Relaxed structures from a DFT study of TaCp adsorbed on N-terminated ε-TaN(10-11)

They can include metastable forms and reference structures, such as a clean host or a free molecule. Learned potentials proposed many of the starting structures, and made any amorphous part.

A slab (C5H5N48Ta49), relaxed in rev-vdW-DF2 with the first 56 atoms held:
107
Lattice="10.7408 0 0 0 10.4199 0 0 0 25" pbc="T T F"
N 3.712 1.023 6
N 9.083 3.628 6
N 3.712 6.233 6
N 9.083 8.838 6
Ta 5.541 0 6.553
Ta 0.17 2.605 6.553
Ta 5.541 5.21 6.553
Ta 0.17 7.815 6.553
Ta 2.224 0 6.961
N 7.594 0.559 6.961
Ta 7.594 2.605 6.961
N 2.224 3.164 6.961
Ta 2.224 5.21 6.961
N 7.594 5.769 6.961
Ta 7.594 7.815 6.961
N 2.224 8.374 6.961
Ta 9.648 0 7.369
Ta 4.277 2.605 7.369
Ta 9.648 5.21 7.369
Ta 4.277 7.815 7.369
N 0.735 1.023 7.922
N 6.106 3.628 7.922
N 0.735 6.233 7.922
N 6.106 8.838 7.922
N 5.292 1.023 8.447
N 10.662 3.628 8.447
N 5.292 6.233 8.447
N 10.662 8.838 8.447
Ta 7.12 0 9
Ta 1.75 2.605 9
Ta 7.12 5.21 9
Ta 1.75 7.815 9
Ta 3.803 0 9.408
N 9.174 0.559 9.408
Ta 9.174 2.605 9.408
N 3.803 3.164 9.408
Ta 3.803 5.21 9.408
N 9.174 5.769 9.408
Ta 9.174 7.815 9.408
N 3.803 8.374 9.408
Ta 0.486 0 9.816
Ta 5.857 2.605 9.816
Ta 0.486 5.21 9.816
Ta 5.857 7.815 9.816
N 2.315 1.023 10.369
N 7.685 3.628 10.369
N 2.315 6.233 10.369
N 7.685 8.838 10.369
N 6.872 1.023 10.894
N 1.501 3.628 10.894
N 6.872 6.233 10.894
N 1.501 8.838 10.894
Ta 8.7 0 11.447
Ta 3.33 2.605 11.447
Ta 8.7 5.21 11.447
Ta 3.33 7.815 11.447
N 0.021 0.566 11.837
Ta 0.014 2.601 11.853
N 5.382 3.147 11.859
Ta 5.397 5.185 11.851
N 0.014 5.769 11.858
Ta 0.025 7.811 11.863
N 5.381 8.367 11.851
Ta 5.385 10.408 11.855
Ta 7.436 2.608 12.265
Ta 2.072 5.21 12.269
Ta 7.432 7.809 12.267
Ta 2.076 10.413 12.269
N 3.894 1.014 12.808
N 9.268 3.63 12.808
N 3.915 6.219 12.789
N 9.259 8.837 12.788
N 8.399 1.009 13.335
N 3.039 3.603 13.333
N 8.423 6.222 13.348
N 3.063 8.794 13.332
Ta 10.276 0.044 13.877
Ta 4.982 2.585 13.94
Ta 10.347 5.244 13.939
Ta 4.991 7.793 13.924
N 1.608 0.619 14.284
Ta 1.48 2.647 14.29
N 6.999 3.183 14.32
Ta 6.876 5.195 14.268
N 1.653 5.793 14.338
Ta 1.538 7.806 14.303
N 7.005 8.38 14.34
Ta 6.857 10.396 14.27
Ta 9.094 2.637 14.609
Ta 3.732 5.225 14.593
Ta 9.095 7.882 14.592
Ta 3.698 10.349 14.674
N 5.387 0.958 15.151
N 10.735 3.625 15.164
N 5.381 6.17 15.164
N 10.736 8.873 15.294
Ta 1.267 10.199 16.153
H 4.333 10.172 17.016
C 3.271 10.229 17.304
H 2.907 2.021 17.576
H 2.815 8.052 17.705
C 2.587 0.999 17.763
C 2.511 9.089 17.804
C 1.395 0.594 18.421
C 1.374 9.586 18.492
H 0.638 1.26 18.826
H 0.589 8.987 18.947

A slab (C5H5N48Ta49), relaxed in rev-vdW-DF2 with the first 56 atoms held:
107
Lattice="10.7408 0 0 0 10.4199 0 0 0 25" pbc="T T F"
N 3.712 1.023 6
N 9.083 3.628 6
N 3.712 6.233 6
N 9.083 8.838 6
Ta 5.541 0 6.553
Ta 0.17 2.605 6.553
Ta 5.541 5.21 6.553
Ta 0.17 7.815 6.553
Ta 2.224 0 6.961
N 7.594 0.559 6.961
Ta 7.594 2.605 6.961
N 2.224 3.164 6.961
Ta 2.224 5.21 6.961
N 7.594 5.769 6.961
Ta 7.594 7.815 6.961
N 2.224 8.374 6.961
Ta 9.648 0 7.369
Ta 4.277 2.605 7.369
Ta 9.648 5.21 7.369
Ta 4.277 7.815 7.369
N 0.735 1.023 7.922
N 6.106 3.628 7.922
N 0.735 6.233 7.922
N 6.106 8.838 7.922
N 5.292 1.023 8.447
N 10.662 3.628 8.447
N 5.292 6.233 8.447
N 10.662 8.838 8.447
Ta 7.12 0 9
Ta 1.75 2.605 9
Ta 7.12 5.21 9
Ta 1.75 7.815 9
Ta 3.803 0 9.408
N 9.174 0.559 9.408
Ta 9.174 2.605 9.408
N 3.803 3.164 9.408
Ta 3.803 5.21 9.408
N 9.174 5.769 9.408
Ta 9.174 7.815 9.408
N 3.803 8.374 9.408
Ta 0.486 0 9.816
Ta 5.857 2.605 9.816
Ta 0.486 5.21 9.816
Ta 5.857 7.815 9.816
N 2.315 1.023 10.369
N 7.685 3.628 10.369
N 2.315 6.233 10.369
N 7.685 8.838 10.369
N 6.872 1.023 10.894
N 1.501 3.628 10.894
N 6.872 6.233 10.894
N 1.501 8.838 10.894
Ta 8.7 0 11.447
Ta 3.33 2.605 11.447
Ta 8.7 5.21 11.447
Ta 3.33 7.815 11.447
N 0.021 0.566 11.837
Ta 0.014 2.601 11.853
N 5.382 3.147 11.859
Ta 5.397 5.185 11.851
N 0.014 5.769 11.858
Ta 0.025 7.811 11.863
N 5.381 8.367 11.851
Ta 5.385 10.408 11.856
Ta 7.436 2.608 12.265
Ta 2.072 5.21 12.269
Ta 7.433 7.809 12.267
Ta 2.077 10.413 12.269
N 3.894 1.014 12.808
N 9.268 3.63 12.808
N 3.915 6.219 12.789
N 9.259 8.837 12.788
N 8.399 1.009 13.335
N 3.039 3.603 13.333
N 8.423 6.223 13.348
N 3.063 8.794 13.331
Ta 10.276 0.044 13.877
Ta 4.982 2.584 13.94
Ta 10.347 5.245 13.939
Ta 4.991 7.793 13.924
N 1.609 0.619 14.284
Ta 1.48 2.647 14.291
N 6.999 3.182 14.32
Ta 6.876 5.194 14.268
N 1.653 5.793 14.338
Ta 1.538 7.806 14.303
N 7.005 8.38 14.34
Ta 6.857 10.397 14.27
Ta 9.094 2.637 14.609
Ta 3.732 5.225 14.593
Ta 9.095 7.882 14.592
Ta 3.698 10.348 14.673
N 5.386 0.957 15.151
N 10.735 3.625 15.164
N 5.381 6.17 15.163
N 10.736 8.874 15.295
Ta 1.267 10.2 16.153
H 4.335 10.139 17.008
C 3.274 10.215 17.299
H 2.945 2.013 17.555
H 2.789 8.048 17.719
C 2.61 0.998 17.752
C 2.5 9.09 17.81
C 1.414 0.616 18.414
C 1.372 9.609 18.497
H 0.666 1.297 18.815
H 0.579 9.026 18.96

A slab (C5H5N48Ta49), relaxed in rev-vdW-DF2 with the first 56 atoms held:
107
Lattice="10.7408 0 0 0 10.4199 0 0 0 25" pbc="T T F"
N 3.712 1.023 6
N 9.083 3.628 6
N 3.712 6.233 6
N 9.083 8.838 6
Ta 5.541 0 6.553
Ta 0.17 2.605 6.553
Ta 5.541 5.21 6.553
Ta 0.17 7.815 6.553
Ta 2.224 0 6.961
N 7.594 0.559 6.961
Ta 7.594 2.605 6.961
N 2.224 3.164 6.961
Ta 2.224 5.21 6.961
N 7.594 5.769 6.961
Ta 7.594 7.815 6.961
N 2.224 8.374 6.961
Ta 9.648 0 7.369
Ta 4.277 2.605 7.369
Ta 9.648 5.21 7.369
Ta 4.277 7.815 7.369
N 0.735 1.023 7.922
N 6.106 3.628 7.922
N 0.735 6.233 7.922
N 6.106 8.838 7.922
N 5.292 1.023 8.447
N 10.662 3.628 8.447
N 5.292 6.233 8.447
N 10.662 8.838 8.447
Ta 7.12 0 9
Ta 1.75 2.605 9
Ta 7.12 5.21 9
Ta 1.75 7.815 9
Ta 3.803 0 9.408
N 9.174 0.559 9.408
Ta 9.174 2.605 9.408
N 3.803 3.164 9.408
Ta 3.803 5.21 9.408
N 9.174 5.769 9.408
Ta 9.174 7.815 9.408
N 3.803 8.374 9.408
Ta 0.486 0 9.816
Ta 5.857 2.605 9.816
Ta 0.486 5.21 9.816
Ta 5.857 7.815 9.816
N 2.315 1.023 10.369
N 7.685 3.628 10.369
N 2.315 6.233 10.369
N 7.685 8.838 10.369
N 6.872 1.023 10.894
N 1.501 3.628 10.894
N 6.872 6.233 10.894
N 1.501 8.838 10.894
Ta 8.7 0 11.447
Ta 3.33 2.605 11.447
Ta 8.7 5.21 11.447
Ta 3.33 7.815 11.447
N 5.391 8.38 11.838
N 0.011 0.542 11.859
Ta 0.027 2.58 11.851
N 5.384 3.164 11.858
Ta 5.395 5.205 11.863
N 0.011 5.762 11.851
Ta 0.015 7.803 11.856
Ta 5.384 10.415 11.853
Ta 2.066 0.003 12.265
Ta 7.442 2.604 12.269
Ta 2.062 5.204 12.267
Ta 7.447 7.808 12.27
N 3.898 1.025 12.808
N 9.285 3.614 12.788
N 3.889 6.232 12.788
N 9.264 8.829 12.808
N 8.41 0.997 13.333
N 3.052 3.617 13.347
N 8.434 6.189 13.331
N 3.029 8.824 13.335
Ta 4.976 2.639 13.938
Ta 10.362 5.187 13.924
Ta 4.905 7.859 13.878
Ta 10.352 10.399 13.94
Ta 6.851 0.042 14.291
N 1.629 0.578 14.32
Ta 1.506 2.59 14.268
N 7.024 3.188 14.338
Ta 6.908 5.201 14.303
N 1.635 5.775 14.34
Ta 1.487 7.791 14.27
N 6.979 8.434 14.286
Ta 3.723 0.032 14.609
Ta 9.103 2.62 14.593
Ta 3.725 5.276 14.592
Ta 9.069 7.743 14.673
N 5.364 1.02 15.164
N 0.01 3.565 15.164
N 0.017 8.772 15.151
N 5.365 6.268 15.294
Ta 6.644 7.587 16.153
H 9.71 7.54 17.011
C 8.648 7.594 17.302
H 8.287 9.801 17.611
H 8.191 5.411 17.67
C 7.887 6.447 17.785
C 7.966 8.777 17.782
C 6.775 8.362 18.435
C 6.752 6.934 18.483
H 5.966 6.328 18.928
H 6.018 9.023 18.853

A slab (C5H5N48Ta49), relaxed in rev-vdW-DF2 with the first 56 atoms held:
107
Lattice="10.7408 0 0 0 10.4199 0 0 0 25" pbc="T T F"
N 3.712 1.023 6
N 9.083 3.628 6
N 3.712 6.233 6
N 9.083 8.838 6
Ta 5.541 0 6.553
Ta 0.17 2.605 6.553
Ta 5.541 5.21 6.553
Ta 0.17 7.815 6.553
Ta 2.224 0 6.961
N 7.594 0.559 6.961
Ta 7.594 2.605 6.961
N 2.224 3.164 6.961
Ta 2.224 5.21 6.961
N 7.594 5.769 6.961
Ta 7.594 7.815 6.961
N 2.224 8.374 6.961
Ta 9.648 0 7.369
Ta 4.277 2.605 7.369
Ta 9.648 5.21 7.369
Ta 4.277 7.815 7.369
N 0.735 1.023 7.922
N 6.106 3.628 7.922
N 0.735 6.233 7.922
N 6.106 8.838 7.922
N 5.292 1.023 8.447
N 10.662 3.628 8.447
N 5.292 6.233 8.447
N 10.662 8.838 8.447
Ta 7.12 0 9
Ta 1.75 2.605 9
Ta 7.12 5.21 9
Ta 1.75 7.815 9
Ta 3.803 0 9.408
N 9.174 0.559 9.408
Ta 9.174 2.605 9.408
N 3.803 3.164 9.408
Ta 3.803 5.21 9.408
N 9.174 5.769 9.408
Ta 9.174 7.815 9.408
N 3.803 8.374 9.408
Ta 0.486 0 9.816
Ta 5.857 2.605 9.816
Ta 0.486 5.21 9.816
Ta 5.857 7.815 9.816
N 2.315 1.023 10.369
N 7.685 3.628 10.369
N 2.315 6.233 10.369
N 7.685 8.838 10.369
N 6.872 1.023 10.894
N 1.501 3.628 10.894
N 6.872 6.233 10.894
N 1.501 8.838 10.894
Ta 8.7 0 11.447
Ta 3.33 2.605 11.447
Ta 8.7 5.21 11.447
Ta 3.33 7.815 11.447
N 0.021 0.565 11.838
Ta 0.014 2.601 11.853
N 5.382 3.147 11.859
Ta 5.397 5.185 11.851
N 0.014 5.769 11.858
Ta 0.025 7.811 11.863
N 5.381 8.367 11.851
Ta 5.385 10.408 11.856
Ta 7.436 2.608 12.265
Ta 2.072 5.209 12.269
Ta 7.433 7.809 12.267
Ta 2.077 10.413 12.269
N 3.894 1.014 12.808
N 9.268 3.63 12.808
N 3.915 6.219 12.789
N 9.259 8.837 12.788
N 8.399 1.009 13.335
N 3.039 3.602 13.334
N 8.423 6.222 13.348
N 3.063 8.794 13.331
Ta 10.276 0.044 13.878
Ta 4.982 2.584 13.94
Ta 10.347 5.244 13.938
Ta 4.992 7.792 13.924
N 1.608 0.619 14.285
Ta 1.48 2.646 14.291
N 6.999 3.183 14.32
Ta 6.877 5.194 14.268
N 1.653 5.793 14.338
Ta 1.538 7.806 14.303
N 7.006 8.38 14.34
Ta 6.857 10.396 14.27
Ta 9.094 2.637 14.609
Ta 3.732 5.225 14.593
Ta 9.096 7.882 14.592
Ta 3.698 10.348 14.673
N 5.387 0.957 15.151
N 10.735 3.625 15.164
N 5.381 6.17 15.163
N 10.736 8.873 15.294
Ta 1.272 10.194 16.153
H 4.339 10.139 17.008
C 3.278 10.2 17.3
H 2.929 1.991 17.596
H 2.811 8.022 17.681
C 2.603 0.969 17.774
C 2.512 9.06 17.79
C 1.41 0.565 18.43
C 1.38 9.557 18.487
H 0.658 1.232 18.845
H 0.592 8.958 18.938

A slab (C5H5N48Ta49), relaxed in rev-vdW-DF2 with the first 56 atoms held:
107
Lattice="10.7408 0 0 0 10.4199 0 0 0 25" pbc="T T F"
N 3.712 1.023 6
N 9.083 3.628 6
N 3.712 6.233 6
N 9.083 8.838 6
Ta 5.541 0 6.553
Ta 0.17 2.605 6.553
Ta 5.541 5.21 6.553
Ta 0.17 7.815 6.553
Ta 2.224 0 6.961
N 7.594 0.559 6.961
Ta 7.594 2.605 6.961
N 2.224 3.164 6.961
Ta 2.224 5.21 6.961
N 7.594 5.769 6.961
Ta 7.594 7.815 6.961
N 2.224 8.374 6.961
Ta 9.648 0 7.369
Ta 4.277 2.605 7.369
Ta 9.648 5.21 7.369
Ta 4.277 7.815 7.369
N 0.735 1.023 7.922
N 6.106 3.628 7.922
N 0.735 6.233 7.922
N 6.106 8.838 7.922
N 5.292 1.023 8.447
N 10.662 3.628 8.447
N 5.292 6.233 8.447
N 10.662 8.838 8.447
Ta 7.12 0 9
Ta 1.75 2.605 9
Ta 7.12 5.21 9
Ta 1.75 7.815 9
Ta 3.803 0 9.408
N 9.174 0.559 9.408
Ta 9.174 2.605 9.408
N 3.803 3.164 9.408
Ta 3.803 5.21 9.408
N 9.174 5.769 9.408
Ta 9.174 7.815 9.408
N 3.803 8.374 9.408
Ta 0.486 0 9.816
Ta 5.857 2.605 9.816
Ta 0.486 5.21 9.816
Ta 5.857 7.815 9.816
N 2.315 1.023 10.369
N 7.685 3.628 10.369
N 2.315 6.233 10.369
N 7.685 8.838 10.369
N 6.872 1.023 10.894
N 1.501 3.628 10.894
N 6.872 6.233 10.894
N 1.501 8.838 10.894
Ta 8.7 0 11.447
Ta 3.33 2.605 11.447
Ta 8.7 5.21 11.447
Ta 3.33 7.815 11.447
N 5.391 3.171 11.838
N 0.011 0.552 11.851
Ta 0.015 2.593 11.855
Ta 5.384 5.206 11.853
N 0.012 5.752 11.859
Ta 0.027 7.79 11.851
N 5.384 8.374 11.858
Ta 5.395 10.416 11.863
Ta 7.447 2.598 12.269
Ta 2.066 5.213 12.265
Ta 7.442 7.814 12.269
Ta 2.062 10.414 12.267
N 3.889 1.022 12.788
N 9.264 3.619 12.808
N 3.898 6.235 12.808
N 9.285 8.824 12.789
N 8.434 0.979 13.331
N 3.029 3.614 13.335
N 8.41 6.207 13.333
N 3.052 8.827 13.348
Ta 4.905 2.649 13.878
Ta 10.352 5.19 13.94
Ta 4.976 7.849 13.938
Ta 10.362 10.398 13.924
N 1.635 0.565 14.34
Ta 1.487 2.582 14.27
N 6.979 3.224 14.285
Ta 6.851 5.252 14.291
N 1.629 5.787 14.32
Ta 1.506 7.8 14.268
N 7.024 8.398 14.338
Ta 6.908 10.411 14.303
Ta 3.725 0.067 14.592
Ta 3.723 5.242 14.609
Ta 9.103 7.83 14.593
Ta 9.069 2.533 14.673
N 0.017 3.563 15.151
N 5.364 6.23 15.164
N 0.01 8.775 15.164
N 5.365 1.058 15.294
Ta 6.641 2.381 16.153
H 9.709 2.331 17.007
C 8.648 2.395 17.298
H 8.3 4.607 17.581
H 8.18 0.219 17.693
C 7.881 1.258 17.796
C 7.974 3.587 17.765
C 6.781 3.188 18.424
C 6.75 1.76 18.49
H 6.029 3.858 18.835
H 5.962 1.165 18.946
